Relaxed point defects in Zn2Ti3O8 (P63mc)

Each is one defect in a periodic cell, named by the atoms that it adds and removes. Nearby atoms may have rearranged, and its site needn't be the most stable one. Unless it was free, the lattice is the bulk crystal's, which may come from another functional.

Ag in place of one Ti atom (AgO128Ti47Zn32, atomic moments summing to 0.9 μB), loosely relaxed in r2SCAN:
208
Lattice="0 -10.2472 -9.3368 0 -10.2472 9.3368 -11.8325 0 -9.3368" pbc="T T T"
O -10.392 -11.08 -16.109
Zn -11.809 -6.844 -15.057
Zn -8.866 -8.54 -14.007
O -11.777 -5.296 -13.557
O -10.199 -12.726 -13.525
O -8.877 -10.428 -13.525
O -10.496 -7.601 -13.498
O -11.823 -10.245 -13.378
O -5.927 -10.234 -13.388
Ti -8.873 -13.708 -12.371
Ti -10.393 -11.107 -12.391
Ti -7.368 -11.076 -12.377
Ti -5.923 -8.57 -12.376
Ti -11.774 -8.595 -12.305
Ti -10.277 -5.998 -12.304
O -10.32 -14.536 -11.437
O -5.926 -11.898 -11.439
O -10.359 -9.456 -11.413
O -7.357 -9.412 -11.44
O -4.485 -9.4 -11.435
O -8.822 -6.794 -11.417
O -10.315 -4.305 -11.429
O -8.877 -11.963 -11.337
O -11.655 -6.934 -11.245
Zn -5.934 -13.649 -10.378
Zn -8.853 -8.548 -10.358
Zn -8.876 -11.958 -9.335
Zn -2.959 -11.958 -9.34
Zn -11.826 -6.832 -9.278
Zn -5.915 -6.833 -9.336
O -4.28 -7.777 -8.85
O -5.919 -4.943 -8.854
O -10.513 -2.652 -8.853
O -10.198 -18.023 -8.848
O -5.921 -15.191 -8.846
O -10.51 -12.899 -8.845
O -7.242 -12.899 -8.847
O -4.595 -12.896 -8.848
O -8.872 -10.075 -8.834
O -2.957 -10.07 -8.846
O -10.184 -7.784 -8.829
O -7.544 -7.776 -8.834
O -8.878 -15.369 -8.717
O -11.83 -10.247 -8.714
O -5.919 -10.247 -8.713
O -0.001 -10.243 -8.718
O -8.877 -5.127 -8.713
Ti -10.388 -19.662 -7.707
Ti -8.872 -17.036 -7.71
Ti -10.32 -14.536 -7.704
Ti -7.434 -14.538 -7.703
Ti -4.404 -14.535 -7.713
Ti -5.916 -11.913 -7.704
Ti 0 -11.911 -7.71
Ti -10.387 -9.418 -7.693
Ti -7.36 -9.418 -7.693
Ti -4.472 -9.414 -7.707
Ti -1.447 -9.415 -7.705
Ti -8.872 -6.791 -7.695
Ti -2.957 -6.788 -7.706
Ti -10.319 -4.288 -7.705
Ti -7.431 -4.289 -7.712
O -10.311 -16.203 -6.768
O -7.434 -16.203 -6.771
O -4.399 -16.202 -6.775
O -8.877 -13.708 -6.766
O -2.96 -13.706 -6.771
O -10.397 -11.083 -6.761
O -7.355 -11.083 -6.761
O -4.476 -11.078 -6.769
O -1.441 -11.08 -6.77
O -5.914 -8.588 -6.767
O 0.001 -8.588 -6.768
O -10.316 -5.952 -6.766
O -7.432 -5.95 -6.769
O -4.403 -5.955 -6.784
O -8.874 -3.458 -6.775
O -8.873 -18.786 -6.67
O -5.919 -13.663 -6.669
O -8.872 -8.542 -6.655
O -2.961 -8.539 -6.665
O -5.916 -3.412 -6.679
Zn -5.912 -17.081 -5.72
Zn -8.88 -11.96 -5.709
Zn -2.958 -11.954 -5.714
Zn -5.92 -6.833 -5.72
Zn -8.869 -1.708 -5.718
Zn -0.007 -13.659 -4.668
Zn -5.917 -13.648 -4.667
Zn -8.889 -8.544 -4.651
Zn -2.988 -8.523 -4.655
Zn -5.926 -3.405 -4.678
O -7.236 -17.835 -4.19
O -4.594 -17.833 -4.186
O -5.909 -15.539 -4.187
O -0.005 -15.546 -4.181
O -10.212 -12.724 -4.176
O -7.56 -12.72 -4.182
O -4.282 -12.711 -4.183
O -1.638 -12.71 -4.185
O -8.885 -10.432 -4.178
O -2.962 -10.414 -4.179
O -10.518 -7.593 -4.178
O -7.258 -7.597 -4.175
O -4.631 -7.595 -4.202
O -1.303 -7.648 -4.221
O -5.96 -5.296 -4.19
O -3.138 -5.021 -4.162
O -7.557 -2.47 -4.182
O -4.308 -2.436 -4.192
O -2.957 -15.364 -4.052
O -8.871 -15.377 -4.04
O -5.924 -10.248 -4.05
O -8.887 -5.124 -4.048
Ti -7.409 -16.185 -3.056
Ag -1.482 -5.976 -3.086
Ti -4.438 -5.923 -3.06
Ti -3.005 -3.446 -3.06
Ti -4.397 -16.2 -3.041
Ti -1.517 -16.198 -3.039
Ti -8.885 -13.708 -3.042
Ti -2.959 -13.697 -3.039
Ti -10.398 -11.082 -3.032
Ti -7.369 -11.081 -3.036
Ti -4.478 -11.076 -3.038
Ti -1.446 -11.068 -3.045
Ti -5.927 -8.579 -3.043
Ti -10.33 -5.952 -3.034
Ti -7.449 -5.965 -3.034
Ti -4.481 -0.814 -3.035
O -2.959 -17.028 -2.104
O -7.432 -14.529 -2.109
O -4.398 -14.534 -2.105
O -1.521 -14.533 -2.103
O -5.92 -11.909 -2.105
O -0.008 -11.917 -2.112
O -10.401 -9.417 -2.098
O -7.366 -9.42 -2.101
O -4.482 -9.41 -2.105
O -1.43 -9.41 -2.094
O -8.893 -6.788 -2.097
O -3.046 -6.797 -2.095
O -7.447 -4.297 -2.096
O -4.43 -4.274 -2.097
O -1.553 -4.213 -2.093
O -5.909 -17.069 -2.003
O -0.009 -17.074 -1.996
O -8.883 -11.958 -1.999
O -2.96 -11.95 -2.003
O -5.936 -6.833 -2.005
O -2.973 -1.692 -2.006
Zn -2.957 -8.531 -1.051
Zn -2.96 -18.78 -1.044
Zn -5.917 -13.659 -1.049
Zn -0.003 -13.659 -1.042
Zn -8.879 -8.538 -1.045
Zn -0.003 -3.418 -1.047
Zn 0 -17.08 0.006
Zn -8.876 -11.958 0.001
Zn -2.955 -11.955 -0.002
Zn -5.915 -6.829 -0.004
O -1.635 -18.023 0.49
O 0 -15.191 0.491
O -7.241 -12.898 0.483
O -4.594 -12.896 0.48
O -1.322 -12.899 0.487
O -8.877 -10.069 0.487
O -2.958 -10.063 0.479
O -7.552 -7.773 0.484
O -4.282 -7.772 0.478
O -1.637 -7.773 0.488
O -0.001 -4.939 0.493
O -1.324 -2.65 0.482
O -2.954 -15.371 0.617
O -5.918 -10.245 0.61
O -2.961 -5.119 0.618
Ti -4.401 -14.539 1.619
Ti -1.512 -14.54 1.638
Ti -5.917 -11.912 1.622
Ti -0.003 -11.913 1.63
Ti -7.359 -9.413 1.624
Ti -4.473 -9.413 1.623
Ti -1.444 -9.411 1.625
Ti -2.96 -6.786 1.626
Ti -1.518 -4.288 1.632
O -1.52 -16.202 2.569
O -2.961 -13.702 2.552
O -7.355 -11.076 2.561
O -4.476 -11.076 2.556
O -1.444 -11.074 2.561
O -5.916 -8.584 2.559
O -0.003 -8.583 2.568
O -1.519 -5.954 2.565
O -0.003 -13.66 2.672
O -2.963 -8.537 2.663
O -0.003 -3.41 2.668
Zn -2.959 -11.95 3.616
Zn -0.002 -6.833 3.627
Zn -0.028 -13.648 4.684
Zn -2.96 -8.526 4.666
O -1.654 -12.689 5.135
O -2.968 -10.41 5.159
O -1.327 -7.589 5.156
O -0.004 -10.242 5.29
Ti -1.456 -11.075 6.293
Ti -0.007 -8.578 6.303
O -0.013 -11.911 7.232
O -1.446 -9.41 7.236
